Relaxed crystal structures

Mg4BAsSe4 (P63mc), relaxed in r2SCAN+rVV10:
{"group": "P6_3mc", "cell": {"a": 3.758, "c": 31.344}, "sites": [["Mg", "2a", 0, 0, 0], ["Mg", "2b", "1/3", "2/3", 0.1016], ["Mg", "2b", "1/3", "2/3", 0.7034], ["Mg", "2b", "1/3", "2/3", 0.8069], ["B", "2a", 0, 0, 0.4148], ["As", "2b", "1/3", "2/3", 0.9395], ["Se", "2a", 0, 0, 0.1506], ["Se", "2a", 0, 0, 0.3513], ["Se", "2b", "1/3", "2/3", 0.253], ["Se", "2b", "1/3", "2/3", 0.5485]]}

Mg4BAsSe4 (Pca21), relaxed in r2SCAN+rVV10:
{"group": "Pca2_1", "cell": {"a": 5.597, "b": 50.29, "c": 5.502}, "sites": [["B", "4a", 0.082, 0.0158, 0], ["As", "4a", 0.0837, 0.0177, 0.3704], ["B", "4a", 0.5951, 0.0494, 0.0093], ["As", "4a", 0.5715, 0.0498, 0.3764], ["Se", "4a", 0.5003, 0.095, 0.9306], ["Mg", "4a", 0.4739, 0.0988, 0.4478], ["Mg", "4a", 0.506, 0.1502, 0.9405], ["Se", "4a", 0.4978, 0.1512, 0.4394], ["Se", "4a", 0.5012, 0.2044, 0.9398], ["Mg", "4a", 0.4983, 0.2048, 0.4398], ["Mg", "4a", 0.5007, 0.2582, 0.9398], ["Se", "4a", 0.4996, 0.2584, 0.4398], ["Se", "4a", 0.5002, 0.312, 0.9398], ["Mg", "4a", 0.4998, 0.3121, 0.4398], ["Mg", "4a", 0.5001, 0.3657, 0.9399], ["Se", "4a", 0.4999, 0.3657, 0.4398], ["Se", "4a", 0.5, 0.4194, 0.9399], ["Mg", "4a", 0.5, 0.4194, 0.4399], ["Mg", "4a", 0.5, 0.4731, 0.9399], ["Se", "4a", 0.5, 0.4731, 0.4399]]}

Mg4BAsSe4 (Cmc21), relaxed in r2SCAN+rVV10:
{"group": "Cmc2_1", "cell": {"a": 3.725, "b": 147.905, "c": 5.53}, "sites": [["B", "4a", 0, 0.5063, 0.4933], ["As", "4a", 0, 0.5069, 0.8703], ["B", "4a", 0, 0.0131, -0.0057], ["As", "4a", 0, 0.0124, 0.371], ["B", "4a", 0, 0.0255, 0.4939], ["As", "4a", 0, 0.0263, 0.8688], ["B", "4a", 0, 0.5322, 0], ["As", "4a", 0, 0.5315, 0.3722], ["Se", "4a", 0, 0.5465, 0.9261], ["Mg", "4a", 0, 0.5484, 0.4498], ["Mg", "4a", 0, 0.059, 0.9431], ["Se", "4a", 0, 0.0604, 0.437], ["Se", "4a", 0, 0.5726, 0.9372], ["Mg", "4a", 0, 0.5734, 0.4376], ["Mg", "4a", 0, 0.0858, 0.9376], ["Se", "4a", 0, 0.0863, 0.4375], ["Se", "4a", 0, 0.599, 0.9375], ["Mg", "4a", 0, 0.5993, 0.4375], ["Mg", "4a", 0, 0.1122, 0.9375], ["Se", "4a", 0, 0.1124, 0.4375], ["Se", "4a", 0, 0.6254, 0.9375], ["Mg", "4a", 0, 0.6255, 0.4375], ["Mg", "4a", 0, 0.1385, 0.9375], ["Se", "4a", 0, 0.1385, 0.4375], ["Se", "4a", 0, 0.6516, 0.9375], ["Mg", "4a", 0, 0.6517, 0.4375], ["Mg", "4a", 0, 0.1647, 0.9376], ["Se", "4a", 0, 0.1648, 0.4375], ["Se", "4a", 0, 0.6779, 0.9375], ["Mg", "4a", 0, 0.6779, 0.4376], ["Mg", "4a", 0, 0.191, 0.9376], ["Se", "4a", 0, 0.191, 0.4376], ["Se", "4a", 0, 0.7041, 0.9376], ["Mg", "4a", 0, 0.7041, 0.4376], ["Mg", "4a", 0, 0.2172, 0.9376], ["Se", "4a", 0, 0.2172, 0.4376], ["Se", "4a", 0, 0.7303, 0.9376], ["Mg", "4a", 0, 0.7303, 0.4377], ["Mg", "4a", 0, 0.2434, 0.9377], ["Se", "4a", 0, 0.2434, 0.4376]]}

Mg4BAsSe4 (P3m1), relaxed in r2SCAN+rVV10:
{"group": "P3m1", "cell": {"a": 3.74, "c": 124.245}, "sites": [["B", "1a", 0, 0, 0], ["As", "1b", "1/3", "2/3", 0.0054], ["B", "1b", "1/3", "2/3", 0.0219], ["As", "1c", "2/3", "1/3", 0.0272], ["B", "1c", "2/3", "1/3", 0.0438], ["As", "1a", 0, 0, 0.0489], ["B", "1a", 0, 0, 0.0656], ["As", "1b", "1/3", "2/3", 0.0707], ["B", "1b", "1/3", "2/3", 0.0873], ["As", "1c", "2/3", "1/3", 0.0925], ["B", "1c", "2/3", "1/3", 0.1091], ["As", "1a", 0, 0, 0.1143], ["B", "1a", 0, 0, 0.1309], ["As", "1b", "1/3", "2/3", 0.136], ["B", "1b", "1/3", "2/3", 0.1525], ["As", "1c", "2/3", "1/3", 0.1582], ["Mg", "1a", 0, 0, 0.1737], ["Se", "1b", "1/3", "2/3", 0.1862], ["Mg", "1c", "2/3", "1/3", 0.1993], ["Se", "1a", 0, 0, 0.212], ["Mg", "1b", "1/3", "2/3", 0.225], ["Se", "1c", "2/3", "1/3", 0.2378], ["Mg", "1a", 0, 0, 0.2508], ["Se", "1b", "1/3", "2/3", 0.2636], ["Mg", "1c", "2/3", "1/3", 0.2766], ["Se", "1a", 0, 0, 0.2893], ["Mg", "1b", "1/3", "2/3", 0.3023], ["Se", "1c", "2/3", "1/3", 0.3151], ["Mg", "1a", 0, 0, 0.3281], ["Se", "1b", "1/3", "2/3", 0.3408], ["Mg", "1c", "2/3", "1/3", 0.3538], ["Se", "1a", 0, 0, 0.3666], ["Mg", "1b", "1/3", "2/3", 0.3796], ["Se", "1c", "2/3", "1/3", 0.3924], ["Mg", "1a", 0, 0, 0.4054], ["Se", "1b", "1/3", "2/3", 0.4181], ["Mg", "1c", "2/3", "1/3", 0.4311], ["Se", "1a", 0, 0, 0.4439], ["Mg", "1b", "1/3", "2/3", 0.4569], ["Se", "1c", "2/3", "1/3", 0.4696], ["Mg", "1a", 0, 0, 0.4826], ["Se", "1b", "1/3", "2/3", 0.4954], ["Mg", "1c", "2/3", "1/3", 0.5084], ["Se", "1a", 0, 0, 0.5212], ["Mg", "1b", "1/3", "2/3", 0.5342], ["Se", "1c", "2/3", "1/3", 0.5469], ["Mg", "1a", 0, 0, 0.5599], ["Se", "1b", "1/3", "2/3", 0.5727], ["Mg", "1c", "2/3", "1/3", 0.5857], ["Se", "1a", 0, 0, 0.5984], ["Mg", "1b", "1/3", "2/3", 0.6114], ["Se", "1c", "2/3", "1/3", 0.6242], ["Mg", "1a", 0, 0, 0.6372], ["Se", "1b", "1/3", "2/3", 0.6499], ["Mg", "1c", "2/3", "1/3", 0.6629], ["Se", "1a", 0, 0, 0.6757], ["Mg", "1b", "1/3", "2/3", 0.6887], ["Se", "1c", "2/3", "1/3", 0.7015], ["Mg", "1a", 0, 0, 0.7145], ["Se", "1b", "1/3", "2/3", 0.7272], ["Mg", "1c", "2/3", "1/3", 0.7402], ["Se", "1a", 0, 0, 0.753], ["Mg", "1b", "1/3", "2/3", 0.766], ["Se", "1c", "2/3", "1/3", 0.7787], ["Mg", "1a", 0, 0, 0.7917], ["Se", "1b", "1/3", "2/3", 0.8045], ["Mg", "1c", "2/3", "1/3", 0.8175], ["Se", "1a", 0, 0, 0.8302], ["Mg", "1b", "1/3", "2/3", 0.8432], ["Se", "1c", "2/3", "1/3", 0.856], ["Mg", "1a", 0, 0, 0.869], ["Se", "1b", "1/3", "2/3", 0.8817], ["Mg", "1c", "2/3", "1/3", 0.8947], ["Se", "1a", 0, 0, 0.9075], ["Mg", "1b", "1/3", "2/3", 0.9205], ["Se", "1c", "2/3", "1/3", 0.9332], ["Mg", "1a", 0, 0, 0.9462], ["Se", "1b", "1/3", "2/3", 0.959], ["Mg", "1c", "2/3", "1/3", 0.9721], ["Se", "1a", 0, 0, 0.9838]]}

Mg4BAsSe4 (P4/mmm), relaxed in r2SCAN+rVV10:
{"group": "P4/mmm", "cell": {"a": 3.876, "c": 77.99}, "sites": [["B", "4l", 0.3016, 0, 0], ["B", "2g", 0, 0, 0.0154], ["Se", "2g", 0, 0, 0.0409], ["Mg", "2h", 0.5, 0.5, 0.0265], ["Mg", "2g", 0, 0, 0.0817], ["Se", "2h", 0.5, 0.5, 0.0791], ["Se", "2g", 0, 0, 0.1154], ["Mg", "2h", 0.5, 0.5, 0.114], ["Mg", "2g", 0, 0, 0.1501], ["Se", "2h", 0.5, 0.5, 0.1497], ["Se", "2g", 0, 0, 0.1848], ["Mg", "2h", 0.5, 0.5, 0.1845], ["Mg", "2g", 0, 0, 0.2196], ["Se", "2h", 0.5, 0.5, 0.2196], ["Se", "2g", 0, 0, 0.2545], ["Mg", "2h", 0.5, 0.5, 0.2544], ["Mg", "2g", 0, 0, 0.2893], ["Se", "2h", 0.5, 0.5, 0.2893], ["Se", "2g", 0, 0, 0.3242], ["Mg", "2h", 0.5, 0.5, 0.3241], ["Mg", "2g", 0, 0, 0.359], ["Se", "2h", 0.5, 0.5, 0.3591], ["Se", "2g", 0, 0, 0.3939], ["Mg", "2h", 0.5, 0.5, 0.3939], ["Mg", "2g", 0, 0, 0.4285], ["Se", "2h", 0.5, 0.5, 0.429], ["As", "2g", 0, 0, 0.4655], ["As", "2h", 0.5, 0.5, 0.467], ["As", "1b", 0, 0, 0.5], ["As", "1d", 0.5, 0.5, 0.5]]}

Mg4BAsSe4 (Cm), relaxed in r2SCAN+rVV10:
{"group": "Cm", "cell": {"a": 13.405, "b": 3.656, "c": 9.401, "beta": 118.02}, "sites": [["B", "2a", 0.135, 0, 0.037], ["As", "2a", 0.6057, 0, 0.913], ["Mg", "2a", 0.2445, 0, 0.8127], ["Mg", "2a", 0.426, 0, 0.6252], ["Mg", "2a", 0.5986, 0, 0.3817], ["Mg", "2a", 0.8422, 0, 0.2208], ["Se", "2a", 0.2041, 0, 0.2757], ["Se", "2a", 0.412, 0, 0.1023], ["Se", "2a", 0.7944, 0, 0.6568], ["Se", "2a", 0.0173, 0, 0.5148]]}

Mg4BAsSe4 (Cmc21), no spin, relaxed in r2SCAN+rVV10:
{"group": "Cmc2_1", "cell": {"a": 3.737, "b": 74.262, "c": 5.547}, "sites": [["B", "4a", 0, 0.0118, 0.4939], ["As", "4a", 0, 0.0143, 0.8682], ["B", "4a", 0, 0.5259, -0.0017], ["As", "4a", 0, 0.5239, 0.3704], ["Se", "4a", 0, 0.5543, 0.9292], ["Mg", "4a", 0, 0.5576, 0.4537], ["Mg", "4a", 0, 0.0791, 0.946], ["Se", "4a", 0, 0.0817, 0.4395], ["Se", "4a", 0, 0.606, 0.9397], ["Mg", "4a", 0, 0.6075, 0.4403], ["Mg", "4a", 0, 0.1321, 0.94], ["Se", "4a", 0, 0.1331, 0.4399], ["Se", "4a", 0, 0.6585, 0.9399], ["Mg", "4a", 0, 0.6591, 0.4399], ["Mg", "4a", 0, 0.1846, 0.9399], ["Se", "4a", 0, 0.185, 0.4399], ["Se", "4a", 0, 0.7108, 0.9399], ["Mg", "4a", 0, 0.711, 0.4399], ["Mg", "4a", 0, 0.2369, 0.9398], ["Se", "4a", 0, 0.237, 0.4398]]}

Mg4BAsSe4 (Pca21), no spin, relaxed in r2SCAN+rVV10:
{"group": "Pca2_1", "cell": {"a": 5.639, "b": 25.153, "c": 5.528}, "sites": [["B", "4a", 0.594, 0.0324, 0.0093], ["As", "4a", 0.5768, 0.0303, 0.3741], ["Se", "4a", 0.4999, 0.1216, 0.9331], ["Mg", "4a", 0.4702, 0.1281, 0.4523], ["Mg", "4a", 0.5078, 0.2312, 0.945], ["Se", "4a", 0.4975, 0.2331, 0.4434], ["Se", "4a", 0.5013, 0.3391, 0.9437], ["Mg", "4a", 0.4977, 0.3399, 0.4438], ["Mg", "4a", 0.5011, 0.4462, 0.9438], ["Se", "4a", 0.4993, 0.4466, 0.4437]]}

Mg4BAsSe4 (Pca21), relaxed in r2SCAN+rVV10:
{"group": "Pca2_1", "cell": {"a": 5.507, "b": 51.833, "c": 5.485}, "sites": [["Mg", "4a", 0, 0.0262, 0.0002], ["Mg", "4a", 0, 0.0786, 0.5002], ["Mg", "4a", 0, 0.131, 0.0002], ["Mg", "4a", 0, 0.1833, 0.5002], ["Mg", "4a", 0, 0.2359, 0.0001], ["Mg", "4a", 0.0002, 0.2879, 0.5], ["Mg", "4a", 0.0004, 0.6586, 0.5003], ["Mg", "4a", 0.0067, 0.3911, 0.4951], ["B", "4a", 0.0647, 0.4823, 0.999], ["B", "4a", 0.1054, 0.5413, 0.3862], ["As", "4a", 0.0879, 0.5544, 0.0428], ["As", "4a", 0.0921, 0.4842, 0.3686], ["Se", "4a", 0, 0.0262, 0.5002], ["Se", "4a", 0, 0.0786, 0.0002], ["Se", "4a", 0, 0.131, 0.5002], ["Se", "4a", 0, 0.1834, 0.0001], ["Se", "4a", 0, 0.2357, 0.5001], ["Se", "4a", -0.0001, 0.2883, 0], ["Se", "4a", 0.0001, 0.6598, 0.0004], ["Se", "4a", 0.0004, 0.3939, -0.0003]]}
